Relaxed surfaces of GeZn2Rh3 (Cmmm)

Miller indices refer to the conventional cell with roughly a = 12.6 Å, b = 4.3 Å, c = 3.0 Å. A slab's termination, or an adsorbate's site, needn't be the most stable one. Unless it was free, the lattice is the bulk crystal's, which may come from another functional.

A (100) slab (2 Ge, 6 Rh and 4 Zn atoms), relaxed in RPBE:
12
Lattice="3.0329 0 0 0 4.3292 0 0 0 25.3191" pbc="T T F"
Zn 0 0 7.1
Rh 1.516 2.165 7.467
Rh 1.516 0 9.438
Ge 0 2.165 9.437
Rh 1.516 2.165 11.464
Zn 0 0 11.668
Zn 0 2.165 13.651
Rh 1.516 0 13.855
Ge 0 0 15.882
Rh 1.516 2.165 15.881
Rh 1.516 0 17.852
Zn 0 2.165 18.219

A (100) slab with H added as an adsorbate (4 Ge, 1 H, 12 Rh and 8 Zn atoms), relaxed in RPBE with the first 16 atoms held:
25
Lattice="3.0329 4.3292 0 -3.0329 4.3292 0 0 0 25.3191" pbc="T T F"
Zn 0 0 5.85
Zn 0 4.329 5.85
Rh -1.516 2.165 6.217
Rh 1.516 2.165 6.217
Ge 0 2.165 8.187
Rh -1.516 4.329 8.188
Rh 1.516 4.329 8.188
Ge 0 6.494 8.187
Rh -1.516 2.165 10.214
Rh 1.516 2.165 10.214
Zn 0 0 10.418
Zn 0 4.329 10.418
Zn 0 2.165 12.401
Zn 0 6.494 12.401
Rh -1.516 4.329 12.605
Rh 1.516 4.329 12.605
Rh -1.512 2.168 14.63
Rh 1.512 2.168 14.63
Ge 0 4.341 14.649
Ge 0 8.652 14.628
Rh -1.554 4.32 16.646
Rh 1.554 4.32 16.646
Zn 0 2.21 17.033
Zn 0 6.454 17.024
H 0 0.247 17.686

A (100) slab with H added as an adsorbate (4 Ge, 1 H, 12 Rh and 8 Zn atoms), relaxed in RPBE with the first 16 atoms held:
25
Lattice="3.0329 4.3292 0 -3.0329 4.3292 0 0 0 25.3191" pbc="T T F"
Zn 0 0 5.85
Zn 0 4.329 5.85
Rh -1.516 2.165 6.217
Rh 1.516 2.165 6.217
Ge 0 2.165 8.187
Rh -1.516 4.329 8.188
Rh 1.516 4.329 8.188
Ge 0 6.494 8.187
Rh -1.516 2.165 10.214
Rh 1.516 2.165 10.214
Zn 0 0 10.418
Zn 0 4.329 10.418
Zn 0 2.165 12.401
Zn 0 6.494 12.401
Rh -1.516 4.329 12.605
Rh 1.516 4.329 12.605
Rh 1.504 2.206 14.623
Ge -3.026 4.325 14.642
Ge -0.004 4.326 14.648
Rh 1.506 6.474 14.634
Rh -1.513 4.325 16.586
Rh 1.538 4.28 16.665
Zn -0.006 2.141 17.032
Zn 0.012 6.461 17.023
H 1.632 5.054 18.109

A (100) slab with H added as an adsorbate (4 Ge, 1 H, 12 Rh and 8 Zn atoms), relaxed in RPBE with the first 16 atoms held:
25
Lattice="3.0329 4.3292 0 -3.0329 4.3292 0 0 0 25.3191" pbc="T T F"
Zn 0 0 5.85
Zn 0 4.329 5.85
Rh -1.516 2.165 6.217
Rh 1.516 2.165 6.217
Ge 0 2.165 8.187
Rh -1.516 4.329 8.188
Rh 1.516 4.329 8.188
Ge 0 6.494 8.187
Rh -1.516 2.165 10.214
Rh 1.516 2.165 10.214
Zn 0 0 10.418
Zn 0 4.329 10.418
Zn 0 2.165 12.401
Zn 0 6.494 12.401
Rh -1.516 4.329 12.605
Rh 1.516 4.329 12.605
Rh -1.516 2.204 14.625
Rh -1.516 6.455 14.625
Ge 0.012 4.329 14.651
Ge 3.021 4.329 14.651
Rh 1.516 4.329 16.594
Rh -1.516 4.329 16.688
Zn 0 2.165 17.037
Zn 0 6.494 17.037
H -1.516 4.329 18.3

A (100) slab with CH3 added as an adsorbate (1 C, 4 Ge, 3 H, 12 Rh and 8 Zn atoms), relaxed in RPBE with the first 16 atoms held:
28
Lattice="3.0329 4.3292 0 -3.0329 4.3292 0 0 0 25.3191" pbc="T T F"
Zn 0 0 5.85
Zn 0 4.329 5.85
Rh -1.516 2.165 6.217
Rh 1.516 2.165 6.217
Ge 0 2.165 8.187
Rh -1.516 4.329 8.188
Rh 1.516 4.329 8.188
Ge 0 6.494 8.187
Rh -1.516 2.165 10.214
Rh 1.516 2.165 10.214
Zn 0 0 10.418
Zn 0 4.329 10.418
Zn 0 2.165 12.401
Zn 0 6.494 12.401
Rh -1.516 4.329 12.605
Rh 1.516 4.329 12.605
Rh -1.516 2.211 14.622
Rh -1.516 6.446 14.615
Ge -3.024 4.333 14.661
Ge -0.009 4.333 14.661
Rh 1.516 4.34 16.573
Rh -1.516 4.348 16.768
Zn 0.002 2.182 16.942
Zn -0.002 6.511 16.942
C -1.516 4.209 18.955
H -1.516 3.176 19.322
H -2.41 4.713 19.343
H -0.623 4.713 19.343

A (100) slab with CH3 added as an adsorbate (1 C, 4 Ge, 3 H, 12 Rh and 8 Zn atoms), relaxed in RPBE with the first 16 atoms held:
28
Lattice="3.0329 4.3292 0 -3.0329 4.3292 0 0 0 25.3191" pbc="T T F"
Zn 0 0 5.85
Zn 0 4.329 5.85
Rh -1.516 2.165 6.217
Rh 1.516 2.165 6.217
Ge 0 2.165 8.187
Rh -1.516 4.329 8.188
Rh 1.516 4.329 8.188
Ge 0 6.494 8.187
Rh -1.516 2.165 10.214
Rh 1.516 2.165 10.214
Zn 0 0 10.418
Zn 0 4.329 10.418
Zn 0 2.165 12.401
Zn 0 6.494 12.401
Rh -1.516 4.329 12.605
Rh 1.516 4.329 12.605
Rh -1.509 2.162 14.613
Rh 1.509 2.162 14.613
Ge 0 8.654 14.613
Ge 0 4.305 14.722
Rh -1.623 4.269 16.652
Rh 1.623 4.269 16.652
Zn 0 6.36 16.889
Zn 0 2.187 16.982
C 0 0.546 18.664
H -2.144 4.325 19.014
H 2.144 4.325 19.014
H 0 1.523 19.174
